Relaxed point defects in K4CrFeO8 (P21/m)

Each is one defect in a periodic cell, named by the atoms that it adds and removes. Nearby atoms may have rearranged, and its site needn't be the most stable one. Unless it was free, the lattice is the bulk crystal's, which may come from another functional.

One O vacancy (Cr8Fe8K32O63), relaxed in r2SCAN:
111
Lattice="-7.6323 0 10.3096 0.0125 0 20.6178 15.2709 11.6419 -10.3103" pbc="T T T"
Cr 9.4 7.269 -5.956
O 13.028 10.158 -5.957
K 10.202 10.176 -4.196
O 12.908 11.512 -3.66
K 7.483 7.29 -3.159
O 9.057 8.837 -1.574
O 9.113 11.506 -1.57
O 11.31 10.114 -0.919
O 3.704 4.334 -0.844
O 6.089 7.282 -0.775
Fe 9.682 10.158 -0.834
O 9.152 10.159 0.722
Fe 5.571 7.268 0.785
K 1.288 1.433 0.885
K 8.86 7.273 0.861
O 6.182 5.929 1.506
O 6.168 8.6 1.529
K 3.942 4.354 2.032
K 11.512 10.197 2.012
K 7.766 10.165 3.107
O 2.339 2.774 3.609
O 2.327 5.917 3.613
O 10 8.612 3.625
K 5.082 7.278 4.203
O 0.1 1.486 4.329
O 7.766 7.279 4.279
O 13.075 10.277 4.302
Cr 1.735 1.456 4.38
O 5.36 4.41 4.396
Cr 9.4 7.273 4.36
O 2.26 7.255 5.923
Cr 5.884 10.174 5.921
O -0.122 4.421 5.997
O 7.517 10.185 6.014
K 2.56 4.364 6.078
K 10.2 10.202 6.087
O -2.298 3.037 6.748
O 5.315 5.709 6.726
O 5.297 8.838 6.674
O 12.938 11.526 6.665
K -0.124 1.425 7.219
K 7.526 7.258 7.181
K -3.874 1.419 8.313
K 3.71 7.275 8.283
O 1.489 3.054 8.739
O 9.185 11.5 8.695
O 1.462 5.722 8.754
O 9.078 8.84 8.8
K 6.398 10.113 9.282
K -1.222 4.373 9.434
O 3.7 4.408 9.432
Fe 2.07 4.39 9.488
O 11.338 10.112 9.468
Fe 9.708 10.181 9.505
O 6.11 7.256 9.565
O -1.346 1.15 9.666
O 1.532 4.38 11.041
K 1.216 1.509 11.115
Fe -2.118 1.584 11.051
Fe 5.585 7.332 11.121
O 9.148 10.258 11.05
O 3.957 7.329 11.194
K 8.882 7.256 11.172
O -3.67 1.161 11.325
O 6.18 8.711 11.789
O 6.182 6.032 11.919
O -1.37 2.627 12.064
K 3.922 4.362 12.337
K 11.576 10.198 12.319
K 0.123 4.37 13.43
K 7.852 10.14 13.464
O 2.307 2.762 13.896
O 2.361 5.935 13.929
O 10.043 8.592 13.925
O -5.34 0.095 13.965
K -2.569 1.521 14.499
K 5.079 7.269 14.509
O 0.14 1.35 14.64
O 7.778 7.322 14.577
Cr 1.773 1.424 14.681
O 5.358 4.321 14.707
O -5.374 1.473 16.249
O 2.261 7.269 16.239
Cr 5.889 10.206 16.197
Cr -1.745 4.381 16.264
O -0.109 4.37 16.31
O 7.52 10.157 16.322
K 2.571 4.353 16.389
O 5.244 8.855 16.871
O -2.331 3.033 16.992
O 5.277 5.71 16.986
K -0.106 1.458 17.49
K -3.894 1.472 18.577
K 3.715 7.299 18.575
O 1.497 3.011 19.078
O 1.502 5.683 19.061
K 6.419 10.195 19.744
Fe 2.086 4.349 19.815
K -1.213 4.38 19.766
O -1.507 1.458 19.863
Fe -2.04 1.464 21.417
O 1.538 4.364 21.366
O -3.671 1.452 21.474
O 3.956 7.253 21.488
O -1.462 2.811 22.149
O -1.44 0.136 22.166
K 0.126 4.347 23.743
O -5.231 0.084 24.28
K -2.556 1.449 24.848
O -5.335 1.483 26.55
Cr -1.743 4.369 26.575
